Relaxed surfaces of Bi2Te3Sr6 (C2/m)

Miller indices refer to the conventional cell with roughly a = 8.2 Å, b = 14.2 Å, c = 8.2 Å, beta = 109.5°. A slab's termination, or an adsorbate's site, needn't be the most stable one. Unless it was free, the lattice is the bulk crystal's, which may come from another functional.

A (10-1) slab (8 Bi, 24 Sr and 12 Te atoms), relaxed in r2SCAN+rVV10:
44
Lattice="9.697 0 0 0 14.1936 0 0 0 25.8763" pbc="T T F"
Sr 2.175 0 7.488
Te 4.891 7.097 7.607
Bi 9.645 2.517 7.682
Bi 9.645 11.677 7.682
Sr 7.387 0 7.913
Te 4.77 2.128 7.959
Sr 6.998 4.445 8.013
Sr 2.578 4.464 8.044
Sr 2.578 9.73 8.044
Sr 6.998 9.749 8.013
Te 4.77 12.065 7.959
Sr 4.695 7.097 10.914
Sr 9.522 2.584 11.093
Sr 9.522 11.61 11.093
Te 7.298 0 11.181
Sr 4.949 2.53 11.311
Bi 2.4 4.715 11.279
Te 7.215 4.908 11.3
Te 7.215 9.285 11.3
Bi 2.4 9.478 11.279
Sr 4.949 11.664 11.311
Sr 0.072 7.097 11.494
Sr 7.095 0 14.382
Te 9.649 2.188 14.576
Bi 4.767 2.382 14.597
Sr 2.218 4.567 14.565
Sr 2.218 9.627 14.565
Bi 4.767 11.812 14.597
Te 9.649 12.005 14.576
Te 9.566 7.097 14.695
Sr 7.342 4.513 14.784
Sr 7.342 9.681 14.784
Sr 2.472 0 14.963
Sr 4.59 2.633 17.832
Sr 4.59 11.561 17.832
Sr 0.169 2.652 17.863
Te 2.397 4.968 17.917
Te 2.397 9.225 17.917
Sr 0.169 11.541 17.863
Sr 9.477 7.097 17.964
Bi 7.219 4.58 18.195
Bi 7.219 9.614 18.195
Te 2.276 0 18.269
Sr 4.992 7.097 18.388

A (131) slab (8 Bi, 24 Sr and 12 Te atoms), relaxed in r2SCAN+rVV10:
44
Lattice="10.7299 0 0 4.331 12.7684 0 0 0 26.0891" pbc="T T F"
Sr 9.071 11.235 7.571
Bi 5.748 1.658 7.811
Te 10.265 3.735 7.757
Bi 12.176 10.034 7.82
Te 7.652 7.929 7.923
Te 5.836 12.184 8.013
Sr 8.897 0.477 8.056
Sr 7.175 4.592 8.116
Sr 4.654 9.284 8.056
Sr 2.568 2.399 8.187
Sr 10.788 7.072 8.158
Sr 10.173 3.726 11.062
Sr 5.772 1.772 11.239
Sr 12.438 9.979 11.218
Te 4.835 8.987 11.264
Te 8.866 0.554 11.415
Bi 2.558 2.66 11.436
Te 6.896 4.769 11.416
Bi 11.178 6.893 11.395
Sr 7.959 7.783 11.372
Sr 5.574 12.367 11.374
Sr 3.597 5.801 11.59
Sr 4.86 9.1 14.499
Te 5.99 1.579 14.674
Sr 2.882 2.535 14.715
Sr 11.227 7.119 14.717
Bi 8.008 8.009 14.694
Te 12.291 10.133 14.673
Bi 5.899 12.241 14.653
Sr 9.083 0.362 14.85
Te 3.621 5.915 14.825
Sr 6.748 4.922 14.871
Sr 9.014 11.175 15.027
Sr 8.398 7.829 17.931
Sr 5.889 12.502 17.902
Sr 5.959 1.656 18.033
Sr 3.803 5.618 18.033
Sr 12.011 10.31 17.973
Te 2.62 2.718 18.076
Te 11.534 6.973 18.166
Bi 9.107 0.475 18.278
Bi 7.011 4.868 18.269
Te 8.922 11.167 18.332
Sr 10.116 3.667 18.518

A (021) slab (4 Bi, 12 Sr and 6 Te atoms), relaxed in r2SCAN+rVV10:
22
Lattice="8.2627 0 0 1.4761 10.6279 0 0 0 24.8953" pbc="T T F"
Sr 6.552 1.466 7.96
Te 6.825 9.195 8.156
Bi 4.064 3.284 8.714
Sr 5.41 6.336 8.706
Sr 2.697 0.199 9.206
Te 2.945 7.765 9.984
Sr 1.548 4.663 10.361
Bi 8.339 1.626 10.638
Sr 8.573 9.138 11.046
Te 6.982 6.232 11.525
Sr 5.628 3.27 11.795
Sr 4.111 7.358 13.1
Te 2.757 4.396 13.37
Sr 1.166 1.49 13.849
Bi 1.4 9.002 14.257
Sr 8.191 5.965 14.535
Te 6.794 2.863 14.911
Sr 7.042 10.429 15.689
Sr 4.329 4.291 16.19
Bi 5.675 7.344 16.181
Te 2.914 1.432 16.739
Sr 3.186 9.162 16.935

A (110) slab (4 Bi, 12 Sr and 6 Te atoms), relaxed in r2SCAN+rVV10:
22
Lattice="8.2117 0 0 -1.3359 8.2373 0 0 0 27.9027" pbc="T T F"
Sr 5.197 5.018 7.992
Te -0.348 6.66 8.108
Sr 3.359 0.452 9.112
Bi 6.096 2.262 9.225
Sr 0.52 4.193 10.146
Te 3.427 6.138 10.49
Sr 6.322 7.978 10.702
Bi 1.938 1.66 11.764
Sr 4.665 3.587 12.052
Te -0.866 5.413 12.885
Sr 1.809 7.212 13.327
Sr 0.91 3.014 14.576
Te 3.585 4.814 15.017
Sr 6.266 6.64 15.85
Bi 2.116 0.329 16.139
Sr 4.608 2.249 17.201
Te 7.503 4.089 17.413
Sr 2.199 6.034 17.757
Bi 4.835 7.964 18.678
Sr 0.696 1.538 18.79
Te 3.067 3.566 19.795
Sr 5.734 5.209 19.91
